Relaxed structures: Pm-3m CoGa(110) on Fm-3m CaO(100)

6 cells of CoGa(110) on 6 of CaO(100), with [1-12] along [011]; the film is strained by +3.5% and −2.4% in the plane and −0.1% along its normal. The learned potential PET-MAD placed the film on the substrate, for up to three pairs of terminations. DFT then relaxed up to 6 Å on each side of the interface, with the rest of the substrate held and the rest of the film rigid, and the same atoms of each slab alone.

The interface (48 Ca, 36 Co, 36 Ga and 48 O atoms), relaxed in r2SCAN+rVV10:
168
Lattice="6.7783 0 0 0 10.1675 0 0 0 43.2" pbc="T T F"
Ca 1.696 1.692 6.653
Ca 5.085 1.692 6.653
O -0.001 3.386 6.684
O 3.389 3.386 6.684
Ca 1.696 5.081 6.653
Ca 5.085 5.081 6.653
O -0.001 6.775 6.684
O 3.389 6.775 6.684
Ca 1.696 8.47 6.653
Ca 5.085 8.47 6.653
O -0.001 10.165 6.684
O 3.389 10.165 6.684
O 1.694 1.694 9.029
O 5.083 1.694 9.029
Ca 0.001 3.388 9.019
Ca 3.39 3.388 9.019
O 1.694 5.084 9.029
O 5.083 5.084 9.029
Ca 0.001 6.777 9.019
Ca 3.39 6.777 9.019
O 1.694 8.473 9.029
O 5.083 8.473 9.029
Ca 0.001 10.166 9.019
Ca 3.39 10.166 9.019
O 0 0 11.411
O 3.389 0 11.411
Ca 1.695 1.695 11.411
Ca 5.084 1.695 11.411
O 0 3.389 11.411
O 3.389 3.389 11.411
Ca 1.695 5.084 11.411
Ca 5.084 5.084 11.411
O 0 6.778 11.411
O 3.389 6.778 11.411
Ca 1.695 8.473 11.411
Ca 5.084 8.473 11.411
Ca 0 0 13.807
Ca 3.389 0 13.807
O 1.695 1.695 13.807
O 5.084 1.695 13.807
Ca 0 3.389 13.807
Ca 3.389 3.389 13.807
O 1.695 5.084 13.807
O 5.084 5.084 13.807
Ca 0 6.778 13.807
Ca 3.389 6.778 13.807
O 1.695 8.473 13.807
O 5.084 8.473 13.807
O 0 0 16.204
O 3.389 0 16.204
Ca 1.695 1.695 16.204
Ca 5.084 1.695 16.204
O 0 3.389 16.204
O 3.389 3.389 16.204
Ca 1.695 5.084 16.204
Ca 5.084 5.084 16.204
O 0 6.778 16.204
O 3.389 6.778 16.204
Ca 1.695 8.473 16.204
Ca 5.084 8.473 16.204
Ca 0 0 18.6
Ca 3.389 0 18.6
O 1.695 1.695 18.6
O 5.084 1.695 18.6
Ca 0 3.389 18.6
Ca 3.389 3.389 18.6
O 1.695 5.084 18.6
O 5.084 5.084 18.6
Ca 0 6.778 18.6
Ca 3.389 6.778 18.6
O 1.695 8.473 18.6
O 5.084 8.473 18.6
O 3.412 0.015 21.007
O 6.758 0.02 21.006
Ca 1.696 1.695 20.983
Ca 5.085 1.696 20.973
O 3.411 3.37 21.007
O 6.758 3.376 21.006
Ca 1.703 5.093 20.973
Ca 5.078 5.09 20.987
O 0.006 6.775 20.985
O 3.385 6.783 20.986
Ca 1.689 8.465 20.973
Ca 5.091 8.467 20.986
O 1.696 1.695 23.251
O 1.703 5.088 23.275
O 5.077 5.072 23.289
O 1.689 8.472 23.277
O 5.094 8.487 23.287
Ca 0.043 3.447 23.356
Ca 3.345 3.429 23.41
Ca 0.006 6.771 23.386
Ca 3.386 6.789 23.388
Ca 0.047 10.13 23.405
Ca 3.35 10.113 23.358
O 5.089 1.697 23.657
Ga 5.103 1.704 25.631
Ga 2.838 5.09 26.323
Ga 5.114 6.795 26.331
Ga 0.614 8.501 26.314
Ga 2.839 0.051 26.413
Ga 0.613 3.375 26.408
Co 0.542 0.871 26.534
Co 2.906 2.557 26.542
Co 5.125 4.218 26.473
Co 5.104 9.367 26.476
Co 0.586 5.975 26.564
Co 2.865 7.618 26.567
Ga 6.223 0.024 28.412
Ga 1.724 1.712 28.441
Ga 4.006 3.402 28.415
Ga 6.234 5.084 28.432
Ga 3.995 8.509 28.435
Co 3.988 0.875 28.487
Co 6.241 2.551 28.485
Co 1.733 4.262 28.486
Co 3.989 5.947 28.478
Ga 1.725 6.796 28.463
Co 6.241 7.645 28.477
Co 1.716 9.331 28.485
Ga 2.858 0.022 30.435
Ga 5.115 1.713 30.444
Ga 0.592 3.403 30.435
Ga 2.858 5.1 30.442
Ga 5.115 6.797 30.438
Ga 0.593 8.492 30.441
Co 0.595 0.86 30.453
Co 2.856 2.564 30.453
Co 5.113 4.255 30.458
Co 0.592 5.947 30.459
Co 2.859 7.646 30.459
Co 5.117 9.338 30.458
Co 3.985 0.865 32.435
Co 6.244 2.56 32.435
Co 1.726 4.254 32.435
Co 3.985 5.949 32.435
Co 6.244 7.643 32.435
Co 1.726 9.338 32.435
Ga 6.245 0.018 32.458
Ga 1.726 1.713 32.458
Ga 3.985 3.407 32.458
Ga 6.245 5.102 32.458
Ga 1.726 6.797 32.458
Ga 3.985 8.491 32.458
Ga 2.856 0.018 34.442
Co 0.596 0.865 34.413
Ga 5.115 1.712 34.442
Co 2.855 2.559 34.413
Ga 0.596 3.407 34.442
Co 5.115 4.254 34.413
Ga 2.856 5.101 34.442
Co 0.596 5.948 34.413
Ga 5.115 6.796 34.442
Co 2.855 7.643 34.413
Ga 0.596 8.491 34.442
Co 5.115 9.337 34.413
Co 3.986 0.862 36.327
Co 6.245 2.557 36.327
Co 1.726 4.252 36.327
Co 3.986 5.946 36.327
Co 6.245 7.641 36.327
Co 1.726 9.335 36.327
Ga 6.246 0.016 36.606
Ga 1.727 1.711 36.606
Ga 3.987 3.405 36.606
Ga 6.246 5.1 36.606
Ga 1.727 6.794 36.606
Ga 3.987 8.489 36.606

The strained slab of Pm-3m CoGa(110) alone (36 Co and 36 Ga atoms), relaxed in r2SCAN+rVV10:
72
Lattice="6.7783 0 0 0 10.1675 0 0 0 24" pbc="T T F"
Ga 2.861 0.02 6.845
Ga 5.12 1.718 6.845
Ga 0.601 3.411 6.845
Ga 2.861 5.104 6.845
Ga 5.12 6.801 6.845
Ga 0.601 8.495 6.845
Co 0.6 0.867 7.124
Co 2.859 2.56 7.125
Co 5.119 4.257 7.125
Co 0.6 5.951 7.125
Co 2.858 7.644 7.125
Co 5.12 9.341 7.125
Ga 6.247 0.022 9.011
Co 3.988 0.869 9.04
Ga 1.728 1.717 9.011
Co 6.247 2.564 9.041
Ga 3.987 3.411 9.01
Co 1.728 4.258 9.04
Ga 6.247 5.106 9.011
Co 3.987 5.952 9.04
Ga 1.728 6.801 9.012
Co 6.248 7.648 9.041
Ga 3.988 8.495 9.01
Co 1.728 9.342 9.04
Ga 2.858 0.022 10.994
Co 0.598 0.869 11.019
Ga 5.117 1.718 10.994
Co 2.857 2.564 11.019
Ga 0.598 3.412 10.995
Co 5.117 4.258 11.019
Ga 2.858 5.107 10.995
Co 0.597 5.953 11.019
Ga 5.117 6.801 10.994
Co 2.858 7.648 11.019
Ga 0.598 8.496 10.995
Co 5.116 9.342 11.019
Ga 6.247 0.022 13.006
Co 3.987 0.869 12.984
Ga 1.728 1.717 13.006
Co 6.246 2.563 12.984
Ga 3.987 3.411 13.006
Co 1.728 4.258 12.984
Ga 6.247 5.106 13.006
Co 3.987 5.953 12.984
Ga 1.728 6.801 13.006
Co 6.246 7.647 12.984
Ga 3.987 8.495 13.006
Co 1.728 9.342 12.984
Ga 2.857 0.021 14.991
Co 0.598 0.868 14.962
Ga 5.117 1.716 14.991
Co 2.857 2.563 14.962
Ga 0.598 3.411 14.991
Co 5.117 4.258 14.962
Ga 2.857 5.105 14.991
Co 0.598 5.952 14.962
Ga 5.117 6.8 14.991
Co 2.857 7.647 14.962
Ga 0.598 8.494 14.991
Co 5.117 9.341 14.962
Co 3.988 0.866 16.876
Co 6.247 2.561 16.876
Co 1.728 4.255 16.876
Co 3.988 5.95 16.876
Co 6.247 7.645 16.876
Co 1.728 9.339 16.876
Ga 6.248 0.02 17.155
Ga 1.729 1.714 17.155
Ga 3.989 3.409 17.155
Ga 6.248 5.104 17.155
Ga 1.729 6.798 17.155
Ga 3.989 8.493 17.155
